Computed properties of Cd2Hg2Zn4P4Br3Cl (Fmm2)

Cd2Hg2Zn4P4Br3Cl was modelled from HgZnPBr (Pmm2; itself a randomly generated crystal) by making a 1 + 1 superlattice of Hg and Cd (010) planes (on the ordered crystal's own axes), then replacing 25% of the Br by Cl in an ordered pattern.

Structure relaxed by PBEsol in the program GPAW. Also run on that structure: the hybrid HSE03 (VASP). Relaxed separately: the machine-learned potential PET-OMAD-S.

Computing times, on virtual CPUs of a shared Intel Xeon server
Method | k-points | One run
PBEsol (GPAW) | 4×4×4 | 4.8 min on 8 CPUs
HSE03 (VASP) | 2×2×2 | not given
PET-OMAD-S | n/a | under 1 s on 1 CPU
One run is the wall time to compute the 16-atom cell from scratch, at fixed geometry with those k-points, plus any analysis of its bands, orbitals and charges, which differs between methods.

Spin-orbit coupling is left out of the properties listed below, though the crystal holds Hg. The formation energy's elemental references include the Br2 molecule and orthorhombic P.

Band gap (eV): PBEsol gives 1.21, HSE03 gives 1.98
Formation energy (eV/atom): PBEsol gives −0.391, PET-OMAD-S gives −0.387
Volume per atom (Å³): PBEsol gives 25.39, PET-OMAD-S gives 25.39
Bulk modulus (GPa): PET-OMAD-S gives 39

In PBEsol the gap is indirect.

At 0 K, PET-OMAD-S finds no imaginary vibration in a supercell of 64 atoms.

The crystal is orthorhombic (Fmm2). Its primitive cell in fractional coordinates:
a, b, c = 7.035, 7.035, 9.596 Å; α, β, γ = 104.27°, 104.27°, 109.12°
P 0.768 0.4666 0.2372
P 0.2706 0.9692 0.2372
P 0.0334 0.732 0.7628
P 0.5308 0.2294 0.7628
Zn 0.9371 0.8148 0.2518
Zn 0.4392 0.3217 0.2609
Zn 0.1783 0.0608 0.7391
Zn 0.6852 0.5629 0.7482
Cl 0.6758 0.8242 0
Br 0.1748 0.3252 0
Br 0.4294 0.5743 0.5038
Br 0.9257 0.0706 0.4962
Cd 0.2778 0.7391 0
Cd 0.7609 0.2222 0
Hg 0.9702 0.5298 0.5
Hg 0.4702 0.0298 0.5